Relaxed structures from a DFT study of the reaction O-H* + Hf(NEtMe)4 → O-Hf(NEtMe)3* + HNEtMe (first ligand exchange) on α-cristobalite SiO2(101) with 4.9 single silanols per nm²

They can include metastable forms and reference structures, such as a clean host or a free molecule. Learned potentials proposed many of the starting structures, and made any amorphous part.

A slab (C12H48HfN4O64Si32), relaxed in r2SCAN+rVV10 with the first 40 atoms held:
161
Lattice="12.8567 0 0 -2.0524 12.6918 0 0 0 27.5" pbc="T T F"
H 7.08 2.814 6
H 3.353 5.987 6
H -0.375 9.16 6
H 8.755 12.333 6
H 1.73 0.184 6.474
H 10.859 3.357 6.474
H 7.132 6.53 6.474
H 3.405 9.703 6.474
O 5.86 1.102 7.332
O 2.133 4.275 7.332
O 11.262 7.448 7.332
O 7.535 10.621 7.332
Si 6.589 2.542 7.355
Si 2.862 5.715 7.355
Si -0.866 8.888 7.355
Si 8.264 12.061 7.355
Si 2.254 0.295 7.843
O 9.267 0.518 7.773
Si 11.383 3.467 7.843
O 5.539 3.691 7.773
Si 7.656 6.64 7.843
O 1.812 6.864 7.773
Si 3.929 9.813 7.843
O 10.941 10.037 7.773
O 0 2.816 7.898
O 9.129 5.989 7.898
O 5.402 9.162 7.898
O 1.675 12.335 7.898
Si 5.232 0.017 8.345
O 2.383 1.84 8.29
Si 1.505 3.19 8.345
O 11.512 5.013 8.29
Si 10.634 6.363 8.345
O 7.785 8.186 8.29
Si 6.907 9.536 8.345
O 4.058 11.358 8.29
O 7.806 2.577 8.414
O 4.078 5.75 8.414
O 0.351 8.923 8.414
O 9.481 12.096 8.414
Si 9.107 1.722 8.849
O 10.406 2.679 8.864
Si 5.375 4.889 8.858
O 6.679 5.844 8.865
Si 1.65 8.072 8.867
O 2.963 9.012 8.86
Si 10.776 11.236 8.852
O -0.778 12.192 8.864
O 5.303 0.65 9.818
O 1.514 3.818 9.832
O 10.664 7.001 9.823
O 6.924 10.156 9.835
O 10.526 10.657 10.337
O 8.931 1.159 10.356
O 5.169 4.317 10.359
O 1.455 7.592 10.402
O 1.728 11.653 11.142
Si 4.548 0.374 11.215
O 9.126 5.369 11.2
Si 9.949 6.767 11.239
O -0.009 2.205 11.258
Si 0.839 3.588 11.275
O 5.448 8.501 11.266
Si 6.238 9.916 11.267
O 3.542 1.615 11.454
O 8.941 7.991 11.544
O -0.131 4.838 11.607
O 5.233 11.141 11.585
Si 9.362 1.399 11.897
Si 5.577 4.501 11.915
Si 11.029 10.872 11.863
Si 1.86 7.841 11.959
O -0.362 10.265 12.054
O 10.815 0.797 12.231
O 7.075 3.956 12.186
O 3.323 7.207 12.236
O -1.737 12.444 12.221
O 9.452 2.969 12.267
O 5.635 6.066 12.316
O 5.693 0.417 12.376
Si 12.381 1.14 12.397
O 1.991 3.538 12.41
Si 8.623 4.349 12.36
O 11.076 6.755 12.398
Si 4.889 7.492 12.416
O 1.966 9.376 12.43
O 7.381 9.939 12.418
Si 1.14 10.802 12.435
Si 3.299 2.619 12.701
Si -0.419 5.95 12.748
Si 8.723 9.081 12.722
Si 4.982 12.29 12.69
O 8.28 0.616 12.816
O 4.558 3.644 12.84
O 9.974 10.094 12.83
O 0.797 7.004 12.864
O 1.264 11.695 13.728
O 8.882 5.076 13.806
H 3.117 0.718 13.889
O -0.179 1.785 13.867
O 5.188 8.179 13.871
O 2.994 1.709 14.009
H 0.749 1.725 14.143
H 9.8 5.041 14.115
O 8.411 8.286 14.117
O 4.766 11.512 14.137
O -0.76 5.204 14.162
H 8.7 7.365 14.164
H 6.111 8.16 14.161
H 5.254 10.674 14.225
H -0.386 4.325 14.295
H 6.757 2.331 14.543
H 2.174 11.341 15.035
H 5.349 1.42 15.071
H 3.438 9.275 15.104
H 9.637 1.468 15.201
H 8.831 3.038 15.274
H 7.881 10.463 15.25
C 6.244 1.94 15.43
H 1.7 9.121 15.386
H 7.217 12.05 15.576
C 2.633 9.521 15.795
C 9.26 2.238 15.877
H 5.898 2.798 16.025
N 2.524 10.987 15.975
C 7.403 11.069 16.032
H 2.982 0.548 16.1
N 7.076 1.049 16.215
H 6.927 8.537 16.318
H 10.108 2.652 16.427
N 6.113 10.477 16.392
H 0.508 10.82 16.534
Hf 4.565 11.81 16.5
C 8.227 1.671 16.846
H 2.821 9.039 16.758
H 5.272 8.623 16.92
C 6.238 9.135 16.929
C 1.418 11.298 16.917
H 9.26 11.788 16.871
C 3.257 0.098 17.053
C 8.379 11.228 17.193
H 4.155 0.596 17.427
H 8.706 0.924 17.492
H 7.886 2.476 17.519
H 8.718 10.259 17.561
H 2.454 0.296 17.765
H 1.659 10.847 17.883
H 6.618 9.114 17.959
H 7.914 11.761 18.026
N 4.215 11.877 18.507
H 4.134 9.774 18.606
H 6.041 1.238 18.69
C 6.072 0.361 19.341
C 4.125 10.644 19.268
H 5.089 0.302 19.84
H 8.139 0.609 19.937
H 3.192 10.6 19.852
H 4.958 10.51 19.97
C 7.151 0.568 20.401
H 6.982 1.506 20.933
H 5.105 12.458 21.141

A slab (C12H48HfN4O64Si32), relaxed in r2SCAN+rVV10 with the first 40 atoms held:
161
Lattice="12.8567 0 0 -2.0524 12.6918 0 0 0 27.5" pbc="T T F"
H 7.08 2.814 6
H 3.353 5.987 6
H -0.375 9.16 6
H 8.755 12.333 6
H 1.73 0.184 6.474
H 10.859 3.357 6.474
H 7.132 6.53 6.474
H 3.405 9.703 6.474
O 5.86 1.102 7.332
O 2.133 4.275 7.332
O 11.262 7.448 7.332
O 7.535 10.621 7.332
Si 6.589 2.542 7.355
Si 2.862 5.715 7.355
Si -0.866 8.888 7.355
Si 8.264 12.061 7.355
Si 2.254 0.295 7.843
O 9.267 0.518 7.773
Si 11.383 3.467 7.843
O 5.539 3.691 7.773
Si 7.656 6.64 7.843
O 1.812 6.864 7.773
Si 3.929 9.813 7.843
O 10.941 10.037 7.773
O 0 2.816 7.898
O 9.129 5.989 7.898
O 5.402 9.162 7.898
O 1.675 12.335 7.898
Si 5.232 0.017 8.345
O 2.383 1.84 8.29
Si 1.505 3.19 8.345
O 11.512 5.013 8.29
Si 10.634 6.363 8.345
O 7.785 8.186 8.29
Si 6.907 9.536 8.345
O 4.058 11.358 8.29
O 7.806 2.577 8.414
O 4.078 5.75 8.414
O 0.351 8.923 8.414
O 9.481 12.096 8.414
Si 9.107 1.722 8.849
O 10.406 2.679 8.863
Si 5.375 4.889 8.857
O 6.679 5.845 8.865
Si 1.65 8.072 8.867
O 2.963 9.012 8.86
Si 10.776 11.236 8.851
O -0.778 12.192 8.864
O 5.304 0.65 9.818
O 1.514 3.821 9.831
O 10.663 7.002 9.823
O 6.92 10.151 9.838
O 10.528 10.658 10.336
O 8.934 1.16 10.356
O 5.17 4.309 10.355
O 1.452 7.592 10.401
O 1.734 11.65 11.142
Si 4.55 0.373 11.214
O 9.119 5.374 11.198
Si 9.947 6.77 11.239
O -0.007 2.207 11.256
Si 0.839 3.59 11.273
O 5.445 8.507 11.282
Si 6.238 9.919 11.274
O 3.54 1.612 11.451
O 8.943 7.997 11.544
O -0.132 4.839 11.606
O 5.239 11.151 11.591
Si 9.367 1.405 11.895
Si 5.579 4.496 11.911
Si 11.034 10.874 11.861
Si 1.859 7.838 11.959
O -0.359 10.266 12.052
O 10.818 0.799 12.23
O 7.077 3.951 12.185
O 3.32 7.197 12.23
O -1.732 12.448 12.218
O 9.46 2.976 12.26
O 5.636 6.061 12.302
O 5.693 0.42 12.377
Si 12.384 1.142 12.395
O 1.992 3.54 12.408
Si 8.623 4.351 12.357
O 11.074 6.754 12.398
Si 4.885 7.484 12.419
O 1.968 9.372 12.432
O 7.383 9.942 12.423
Si 1.144 10.799 12.435
Si 3.299 2.617 12.697
Si -0.42 5.949 12.748
Si 8.728 9.086 12.724
Si 4.985 12.3 12.695
O 8.283 0.629 12.817
O 4.561 3.639 12.838
O 9.978 10.1 12.83
O 0.794 7.004 12.864
O 1.268 11.692 13.728
O 8.882 5.077 13.804
H 3.115 0.716 13.883
O -0.174 1.787 13.866
O 5.173 8.144 13.886
O 2.99 1.707 14.004
H 0.755 1.729 14.138
H 9.8 5.041 14.113
O 8.426 8.293 14.121
O 4.772 11.543 14.15
O -0.76 5.201 14.161
H 8.71 7.371 14.164
H 6.097 8.151 14.17
H -0.388 4.321 14.29
H 5.356 10.777 14.316
H 6.726 2.287 14.565
H 2.17 11.344 15.033
H 5.332 1.351 15.085
H 3.447 9.294 15.122
H 9.595 1.514 15.259
H 8.759 3.068 15.3
H 7.937 10.571 15.264
H 1.715 9.116 15.428
C 6.204 1.905 15.45
H 7.222 12.129 15.62
C 2.645 9.536 15.822
C 9.2 2.288 15.92
H 5.819 2.766 16.015
N 2.517 11.002 15.981
C 7.417 11.138 16.048
H 2.983 0.56 16.068
H 6.998 8.592 16.2
N 7.044 1.056 16.276
N 6.129 10.502 16.343
H 10.038 2.73 16.464
H 0.499 10.84 16.533
Hf 4.551 11.81 16.521
H 5.329 8.603 16.767
H 2.851 9.071 16.79
C 6.279 9.139 16.822
C 8.175 1.723 16.898
C 1.408 11.32 16.914
C 3.25 0.123 17.029
H 9.227 11.868 16.976
C 8.348 11.281 17.249
H 4.149 0.624 17.399
H 7.81 2.54 17.542
H 8.665 1.007 17.57
H 8.694 10.308 17.601
H 2.445 0.335 17.733
H 6.64 9.082 17.858
H 1.647 10.883 17.886
H 7.84 11.78 18.079
N 4.238 11.806 18.536
H 4.429 9.709 18.572
H 6.224 1.164 18.83
C 4.256 10.545 19.255
C 6.205 0.255 19.437
H 4.056 0.2 19.746
H 3.312 10.34 19.777
H 5.06 10.518 20.006
H 7.102 0.283 20.079
C 4.97 0.276 20.336
H 4.936 1.212 20.897
H 2.926 12.153 21.06

A slab (C12H48HfN4O64Si32), relaxed in r2SCAN+rVV10 with the first 40 atoms held:
161
Lattice="12.8567 0 0 -2.0524 12.6918 0 0 0 27.5" pbc="T T F"
H 7.08 2.814 6
H 3.353 5.987 6
H -0.375 9.16 6
H 8.755 12.333 6
H 1.73 0.184 6.474
H 10.859 3.357 6.474
H 7.132 6.53 6.474
H 3.405 9.703 6.474
O 5.86 1.102 7.332
O 2.133 4.275 7.332
O 11.262 7.448 7.332
O 7.535 10.621 7.332
Si 6.589 2.542 7.355
Si 2.862 5.715 7.355
Si -0.866 8.888 7.355
Si 8.264 12.061 7.355
Si 2.254 0.295 7.843
O 9.267 0.518 7.773
Si 11.383 3.467 7.843
O 5.539 3.691 7.773
Si 7.656 6.64 7.843
O 1.812 6.864 7.773
Si 3.929 9.813 7.843
O 10.941 10.037 7.773
O 0 2.816 7.898
O 9.129 5.989 7.898
O 5.402 9.162 7.898
O 1.675 12.335 7.898
Si 5.232 0.017 8.345
O 2.383 1.84 8.29
Si 1.505 3.19 8.345
O 11.512 5.013 8.29
Si 10.634 6.363 8.345
O 7.785 8.186 8.29
Si 6.907 9.536 8.345
O 4.058 11.358 8.29
O 7.806 2.577 8.414
O 4.078 5.75 8.414
O 0.351 8.923 8.414
O 9.481 12.096 8.414
Si 9.105 1.72 8.852
O 10.406 2.676 8.865
Si 5.376 4.891 8.858
O 6.681 5.844 8.865
Si 1.65 8.073 8.866
O 2.963 9.011 8.86
Si 10.776 11.236 8.851
O -0.778 12.192 8.864
O 5.309 0.649 9.818
O 1.51 3.818 9.831
O 10.675 6.987 9.826
O 6.919 10.167 9.832
O 10.528 10.655 10.335
O 8.922 1.154 10.36
O 5.173 4.339 10.368
O 1.447 7.595 10.4
O 1.747 11.64 11.135
Si 4.561 0.364 11.217
O 9.143 5.34 11.205
Si 9.957 6.745 11.239
O 5.474 8.468 11.232
O -0.008 2.191 11.251
Si 0.831 3.579 11.271
Si 6.251 9.892 11.266
O 3.553 1.604 11.458
O 8.946 7.969 11.525
O -0.14 4.826 11.607
O 5.215 11.084 11.625
Si 9.356 1.372 11.903
Si 5.576 4.509 11.928
Si 11.037 10.86 11.861
Si 1.859 7.837 11.956
O -0.35 10.261 12.042
O 10.816 0.78 12.22
O 7.072 3.963 12.201
O 3.327 7.204 12.212
O -1.736 12.432 12.229
O 9.433 2.939 12.289
O 5.713 0.402 12.374
Si 12.381 1.129 12.394
O 1.985 3.533 12.402
Si 8.627 4.334 12.373
O 5.631 6.067 12.364
O 11.081 6.746 12.402
Si 4.888 7.497 12.4
O 1.974 9.369 12.438
O 7.4 9.91 12.406
Si 1.149 10.798 12.432
Si 3.29 2.613 12.696
Si 8.741 9.05 12.714
Si 4.982 12.253 12.715
O 8.294 0.561 12.827
O 4.546 3.645 12.835
Si -0.415 5.94 12.751
O 9.989 10.067 12.823
O 0.804 6.991 12.86
O 1.279 11.697 13.718
O 8.899 5.068 13.812
O 5.168 8.26 13.829
H 3.111 0.717 13.888
O -0.182 1.782 13.86
O 2.97 1.707 14.002
H 0.744 1.714 14.143
H 9.816 5.028 14.122
H 8.712 7.311 14.129
H 6.087 8.228 14.135
O 8.444 8.24 14.099
H 4.824 10.492 14.058
O -0.75 5.194 14.165
O 4.759 11.457 14.165
H -0.36 4.323 14.303
H 5.752 2.184 14.44
H 8.088 2.631 14.637
H 7.039 11.272 14.968
H 2.211 11.325 15.056
H 9.71 0.823 15.21
H 3.638 9.354 15.276
C 5.773 1.846 15.48
H 1.911 9.062 15.479
H 7.148 9.612 15.543
H 9.328 10.823 15.521
H 4.961 1.103 15.57
C 8.135 2.23 15.657
N 7.062 1.28 15.839
H 10.281 2.388 15.783
C 9.502 1.634 15.91
C 2.781 9.57 15.91
C 7.208 10.663 15.859
N 2.528 11.025 16.019
H 2.762 0.456 16.082
H 5.486 2.691 16.124
H 7.97 3.095 16.322
H 0.487 10.67 16.304
C 8.629 10.918 16.354
Hf 4.547 12.129 16.456
N 6.149 10.938 16.832
C 1.288 11.204 16.829
H 8.726 11.921 16.77
H 9.572 1.236 16.925
H 2.974 9.151 16.9
C 0.883 12.647 17.034
H 8.929 10.197 17.116
H 3.693 0.507 17.593
H -0.05 12.68 17.598
H 1.436 10.705 17.789
H 6.554 9.142 17.867
C 6.374 10.209 18.069
H 6.27 1.966 18.209
N 3.993 12.591 18.362
H 7.239 10.587 18.626
H 5.511 10.281 18.728
H 3.36 10.635 18.826
C 6.197 1.207 18.991
H 8.331 1.126 19.298
C 3.451 11.621 19.292
H 5.294 1.439 19.579
H 2.448 11.913 19.641
C 7.429 1.309 19.886
H 4.081 11.492 20.182
H 7.502 2.303 20.331
H 7.402 0.582 20.699

A slab (C12H48HfN4O64Si32), relaxed in r2SCAN+rVV10 with the first 40 atoms held:
161
Lattice="12.8567 0 0 -2.0524 12.6918 0 0 0 27.5" pbc="T T F"
H 7.08 2.814 6
H 3.353 5.987 6
H -0.375 9.16 6
H 8.755 12.333 6
H 1.73 0.184 6.474
H 10.859 3.357 6.474
H 7.132 6.53 6.474
H 3.405 9.703 6.474
O 5.86 1.102 7.332
O 2.133 4.275 7.332
O 11.262 7.448 7.332
O 7.535 10.621 7.332
Si 6.589 2.542 7.355
Si 2.862 5.715 7.355
Si -0.866 8.888 7.355
Si 8.264 12.061 7.355
Si 2.254 0.294 7.843
O 9.266 0.518 7.774
Si 11.383 3.467 7.843
O 5.539 3.691 7.774
Si 7.656 6.64 7.843
O 1.812 6.864 7.774
Si 3.929 9.813 7.843
O 10.942 10.037 7.774
O 0 2.816 7.898
O 9.129 5.989 7.898
O 5.402 9.162 7.898
O 1.675 12.335 7.898
Si 5.232 0.017 8.345
O 2.383 1.84 8.29
Si 1.505 3.19 8.345
O 11.512 5.013 8.29
Si 10.634 6.363 8.345
O 7.785 8.186 8.29
Si 6.907 9.536 8.345
O 4.058 11.358 8.29
O 7.806 2.577 8.414
O 4.078 5.75 8.414
O 0.351 8.923 8.414
O 9.48 12.096 8.414
Si 9.108 1.721 8.851
O 10.408 2.679 8.863
Si 5.375 4.89 8.862
O 6.68 5.844 8.864
Si 1.65 8.065 8.853
O 2.954 9.018 8.865
Si 10.777 11.239 8.85
O -0.774 12.189 8.865
O 5.239 0.633 9.842
O 1.532 3.872 9.798
O 10.664 7 9.826
O 6.947 10.162 9.828
O 10.54 10.681 10.347
O 8.939 1.154 10.353
O 5.18 4.33 10.371
O 1.447 7.495 10.353
O 0.142 2.13 11.168
Si 0.875 3.576 11.231
O 9.177 5.347 11.225
O 5.489 8.491 11.243
Si 4.612 0.382 11.313
Si 9.988 6.748 11.263
Si 6.275 9.911 11.266
O 1.758 11.666 11.285
O -0.189 4.741 11.584
O 8.985 7.964 11.605
O 5.262 11.124 11.583
O 3.604 1.59 11.681
Si 9.421 1.377 11.884
Si 5.643 4.514 11.915
Si 1.912 7.681 11.893
Si 11.056 10.865 11.87
O -0.339 10.213 12.031
O 10.903 0.794 12.136
O 7.125 3.919 12.149
O 3.393 7.085 12.123
Si 12.461 1.142 12.344
O 9.517 2.945 12.265
O 2.05 3.63 12.328
O 5.756 6.08 12.313
O 2.01 9.23 12.327
O -1.663 12.423 12.283
O 5.798 0.382 12.415
Si 8.669 4.311 12.371
O 11.141 6.736 12.4
Si 4.934 7.466 12.377
O 7.428 9.928 12.4
Si 1.188 10.626 12.394
Si -0.397 5.86 12.737
O 8.379 0.585 12.824
Si 3.32 2.735 12.792
O 0.875 6.854 12.826
Si 8.756 9.079 12.757
O 10.018 10.087 12.844
Si 5.089 12.237 12.753
O 4.616 3.714 12.881
O -0.128 1.905 13.764
O 8.899 5.013 13.83
O 5.118 8.184 13.836
O 1.353 11.314 13.837
H 0.808 1.919 14.042
O 2.791 2.12 14.185
H -0.433 4.2 14.229
H 9.805 4.963 14.164
O -0.721 5.12 14.155
H 6.023 8.201 14.177
O 8.44 8.348 14.18
H 4.847 10.541 14.167
O 4.992 11.493 14.191
H 8.733 7.434 14.273
H -0.585 9.312 14.625
H 1.515 10.739 14.669
H 3.222 1.53 14.869
H -0.845 12.034 14.941
H 1.614 8.216 15.136
H 5.449 1.764 15.233
H 5.452 0.014 15.384
H -0.789 7.756 15.428
H 10.594 11.14 15.461
H 12.677 0.219 15.597
C -0.417 8.773 15.56
H 3.602 9.421 15.611
C -1.631 12.001 15.71
C 5.25 0.936 15.93
C 1.053 8.733 15.929
N 1.648 10.054 16.147
H 3.768 3.069 16.344
H -1.008 9.257 16.341
N 3.868 0.97 16.414
C 3.073 9.9 16.444
H 3.557 10.867 16.623
H 5.978 1.025 16.749
H 1.447 2.193 16.805
H 1.19 8.121 16.836
Hf 0.959 11.838 17.009
N -1.046 11.916 17.042
C 3.593 2.255 17.062
H 3.232 9.276 17.335
H 9.364 10.622 17.357
C 2.179 2.358 17.6
H 12.265 0.242 17.926
H 4.316 2.42 17.877
H 2.008 3.349 18.022
C 10.835 12.043 18.108
C 9.932 10.823 18.267
H 1.986 1.622 18.387
H 10.526 9.936 18.498
H 1.008 9.618 18.751
N 1.452 11.645 18.95
H -1.483 12.221 19.043
H 9.217 10.978 19.078
H 4.29 0.859 19.318
C 1.325 10.316 19.538
H 2.313 9.967 19.877
C 2.019 12.625 19.852
H 2.962 12.263 20.288
H -0.659 10.539 20.382
H 3.4 0.184 20.683
C 0.337 10.226 20.697
H 0.275 9.199 21.06
H 0.644 10.854 21.535

A slab (C9H39HfN3O64Si32), relaxed in r2SCAN+rVV10 with the first 40 atoms held:
148
Lattice="12.8567 0 0 -2.0524 12.6918 0 0 0 27.5" pbc="T T F"
H 7.08 2.814 6
H 3.353 5.987 6
H -0.375 9.16 6
H 8.755 12.333 6
H 1.73 0.184 6.474
H 10.859 3.357 6.474
H 7.132 6.53 6.474
H 3.405 9.703 6.474
O 5.86 1.102 7.332
O 2.133 4.275 7.332
O 11.262 7.448 7.332
O 7.535 10.621 7.332
Si 6.589 2.542 7.355
Si 2.862 5.715 7.355
Si -0.866 8.888 7.355
Si 8.264 12.061 7.355
Si 2.254 0.295 7.843
O 9.267 0.518 7.773
Si 11.383 3.467 7.843
O 5.539 3.691 7.773
Si 7.656 6.64 7.843
O 1.812 6.864 7.773
Si 3.929 9.813 7.843
O 10.941 10.037 7.773
O 0 2.816 7.898
O 9.129 5.989 7.898
O 5.402 9.162 7.898
O 1.675 12.335 7.898
Si 5.232 0.017 8.345
O 2.383 1.84 8.29
Si 1.505 3.19 8.345
O 11.512 5.013 8.29
Si 10.634 6.363 8.345
O 7.785 8.186 8.29
Si 6.907 9.536 8.345
O 4.058 11.358 8.29
O 7.806 2.577 8.414
O 4.078 5.75 8.414
O 0.351 8.923 8.414
O 9.481 12.096 8.414
Si 9.107 1.72 8.852
O 10.407 2.676 8.864
Si 5.379 4.892 8.852
O 6.68 5.85 8.863
Si 1.65 8.063 8.851
O 2.952 9.02 8.863
Si 10.781 11.238 8.853
O -0.776 12.196 8.863
O 5.219 0.685 9.812
O 1.527 3.822 9.828
O 10.657 7.001 9.825
O 6.91 10.182 9.827
O 5.201 4.316 10.35
O 1.466 7.454 10.335
O 8.929 1.144 10.354
O 10.591 10.664 10.35
O 9.203 5.331 11.238
O 5.469 8.511 11.242
O 1.72 11.711 11.215
Si 4.543 0.44 11.256
O 0.076 2.16 11.256
Si 0.862 3.579 11.274
Si 9.986 6.75 11.264
Si 6.257 9.922 11.275
O 3.553 1.648 11.648
O -0.16 4.791 11.598
O 8.96 7.95 11.599
O 5.233 11.113 11.659
Si 9.41 1.355 11.887
Si 5.67 4.533 11.885
Si 1.937 7.693 11.866
Si 11.084 10.856 11.884
O 7.139 3.914 12.147
O 3.406 7.077 12.139
O -0.305 10.24 12.115
O 10.875 0.743 12.153
O 2.066 9.263 12.185
O 5.752 0.462 12.337
O 9.517 2.918 12.271
O 5.801 6.101 12.252
O -1.665 12.42 12.276
Si 12.427 1.113 12.392
O 2.005 3.606 12.414
Si 8.685 4.297 12.38
O 11.142 6.772 12.395
Si 4.95 7.465 12.376
O 7.426 9.945 12.393
Si 1.247 10.649 12.362
Si -0.384 5.918 12.741
Si 8.748 9.079 12.743
Si 5.004 12.301 12.725
O 8.348 0.569 12.829
Si 3.34 2.772 12.812
O 4.614 3.776 12.837
O 0.88 6.923 12.824
O 10.023 10.065 12.82
O 8.914 4.982 13.843
O 5.173 8.142 13.844
O 1.572 11.288 13.783
O -0.205 1.787 13.86
H 0.699 1.755 14.206
H 6.105 1.801 14.205
H 9.823 4.948 14.173
O -0.724 5.202 14.166
H 6.085 8.129 14.166
O 8.399 8.365 14.167
O 4.609 11.69 14.204
O 3.035 2.128 14.251
H -0.321 4.343 14.334
H 8.77 7.49 14.324
H 4.963 10.834 14.476
H 2.558 8.654 14.785
H 3.744 1.747 14.874
H -1.079 10.328 15.064
H -0.272 12.686 15.072
C 6.07 1.899 15.288
H 10.449 11.48 15.257
H 5.912 2.964 15.497
Hf 2.44 11.766 15.503
H 7.054 1.624 15.691
C -1.513 11.074 15.735
C 2.26 8.499 15.825
N 4.993 1.09 15.86
H 2.104 7.429 15.965
H 1.304 9.003 15.992
C -0.506 12.182 16.016
H 4.271 8.478 16.582
N 3.552 10.447 16.584
H 11.029 10.568 16.649
N 0.744 11.717 16.609
H 1.087 0.252 16.668
H 3.953 3.438 16.842
C 3.332 9.024 16.763
H 2.743 2.181 17.111
H 5.6 10.44 17.14
H 4.804 12.017 17.221
C 4.774 1.476 17.27
C 3.715 2.555 17.439
C 4.653 10.945 17.386
H 5.729 1.814 17.693
H 3.052 8.815 17.809
H 4.477 0.602 17.86
C 0.593 11.287 17.981
H -0.108 10.448 18.088
H 1.555 10.96 18.381
H 3.632 2.86 18.484
H 4.478 10.797 18.462
H 0.22 12.104 18.619

A slab (C9H39HfN3O64Si32), relaxed in r2SCAN+rVV10 with the first 40 atoms held:
148
Lattice="12.8567 0 0 -2.0524 12.6918 0 0 0 27.5" pbc="T T F"
H 7.08 2.814 6
H 3.353 5.987 6
H -0.375 9.16 6
H 8.755 12.333 6
H 1.73 0.184 6.474
H 10.859 3.357 6.474
H 7.132 6.53 6.474
H 3.405 9.703 6.474
O 5.86 1.102 7.332
O 2.133 4.275 7.332
O 11.262 7.448 7.332
O 7.535 10.621 7.332
Si 6.589 2.542 7.355
Si 2.862 5.715 7.355
Si -0.866 8.888 7.355
Si 8.264 12.061 7.355
Si 2.254 0.295 7.843
O 9.267 0.518 7.773
Si 11.383 3.467 7.843
O 5.539 3.691 7.773
Si 7.656 6.64 7.843
O 1.812 6.864 7.773
Si 3.929 9.813 7.843
O 10.941 10.037 7.773
O 0 2.816 7.898
O 9.129 5.989 7.898
O 5.402 9.162 7.898
O 1.675 12.335 7.898
Si 5.232 0.017 8.345
O 2.383 1.84 8.29
Si 1.505 3.19 8.345
O 11.512 5.013 8.29
Si 10.634 6.363 8.345
O 7.785 8.186 8.29
Si 6.907 9.536 8.345
O 4.058 11.358 8.29
O 7.806 2.577 8.414
O 4.078 5.75 8.414
O 0.351 8.923 8.414
O 9.481 12.096 8.414
Si 9.106 1.719 8.853
O 10.407 2.676 8.864
Si 5.379 4.892 8.852
O 6.68 5.849 8.863
Si 1.651 8.064 8.853
O 2.952 9.021 8.863
Si 10.78 11.238 8.852
O -0.776 12.195 8.863
O 5.22 0.686 9.811
O 1.526 3.82 9.829
O 10.657 6.999 9.826
O 6.914 10.185 9.824
O 1.47 7.468 10.344
O 10.583 10.662 10.348
O 8.927 1.144 10.355
O 5.199 4.319 10.351
O 9.212 5.324 11.241
O 5.478 8.503 11.228
O 1.727 11.703 11.209
Si 4.547 0.434 11.254
O 0.073 2.16 11.258
Si 0.862 3.577 11.275
Si 9.989 6.746 11.266
Si 6.26 9.919 11.27
O 3.553 1.64 11.647
O -0.156 4.791 11.6
O 8.96 7.943 11.601
O 5.229 11.104 11.65
Si 9.404 1.347 11.891
Si 5.67 4.532 11.886
Si 1.94 7.701 11.878
Si 11.079 10.853 11.88
O 7.139 3.916 12.145
O 3.411 7.088 12.146
O -0.308 10.236 12.1
O 10.871 0.737 12.153
O 2.063 9.268 12.218
O 5.756 0.459 12.334
O 9.511 2.91 12.28
O 5.797 6.098 12.259
O -1.668 12.416 12.27
Si 12.423 1.109 12.391
O 2.007 3.6 12.413
Si 8.686 4.292 12.382
O 11.147 6.772 12.396
Si 4.958 7.47 12.372
O 7.428 9.942 12.388
Si 1.237 10.655 12.362
Si -0.38 5.917 12.745
Si 8.747 9.075 12.742
Si 5.001 12.285 12.724
O 8.344 0.555 12.83
Si 3.342 2.765 12.807
O 4.616 3.767 12.838
O 0.886 6.921 12.83
O 10.023 10.06 12.82
O 8.913 4.981 13.845
O 5.194 8.164 13.831
O 1.534 11.318 13.778
O -0.208 1.778 13.861
H 6.108 8.152 14.149
H 0.698 1.75 14.201
O 3.027 2.122 14.246
H 9.82 4.945 14.178
O -0.723 5.202 14.169
O 8.393 8.362 14.165
O 4.604 11.656 14.194
H 6.114 1.7 14.263
H -0.308 4.352 14.348
H 8.758 7.485 14.322
H 4.877 10.753 14.404
H 3.72 1.721 14.86
H -1.159 10.426 15.05
H 1.803 0.059 15.183
C 6.046 1.837 15.34
H 10.427 11.636 15.281
H 5.864 2.907 15.501
Hf 2.399 11.718 15.52
H 1.87 9.029 15.59
H 3.429 8.204 15.696
C -1.565 11.16 15.749
H 7.023 1.599 15.782
N 4.97 1.028 15.915
C -0.504 12.199 16.095
C 2.771 8.918 16.206
N 3.424 10.207 16.407
H 10.939 10.629 16.634
N 0.723 11.637 16.648
H 5.389 9.503 16.66
H 5.434 12.041 16.671
H 1.128 0.247 16.797
H 4.02 3.478 16.77
H 2.722 2.31 17.024
H 2.452 8.476 17.161
C 4.629 10.097 17.199
C 4.699 1.479 17.296
C 3.703 2.629 17.38
C 5.2 11.456 17.564
H 5.65 1.774 17.76
H 4.314 0.644 17.889
H -0.171 10.302 18.042
C 0.56 11.118 17.988
H 4.416 9.53 18.12
H 6.118 11.348 18.143
H 4.486 12.025 18.164
H 3.6 2.973 18.411
H 1.512 10.733 18.358
H 0.221 11.904 18.681
